Relaxed crystal structures

ScHf2O6 (P42/mnm), relaxed in PBE:
{"group": "P4_2/mnm", "cell": {"a": 4.892, "c": 9.706}, "sites": [["Sc", "2a", 0, 0, 0], ["Hf", "4e", 0, 0, 0.3333], ["O", "4f", 0.3057, 0.3057, 0], ["O", "8j", 0.3029, 0.3029, 0.3309]]}

TiTa2O6 (P42/mnm), relaxed in PBE:
{"group": "P4_2/mnm", "cell": {"a": 4.83, "c": 9.071}, "sites": [["Ti", "2a", 0, 0, 0], ["Ta", "4e", 0, 0, 0.3291], ["O", "4f", 0.3061, 0.3061, 0], ["O", "8j", 0.2967, 0.2967, 0.3296]]}
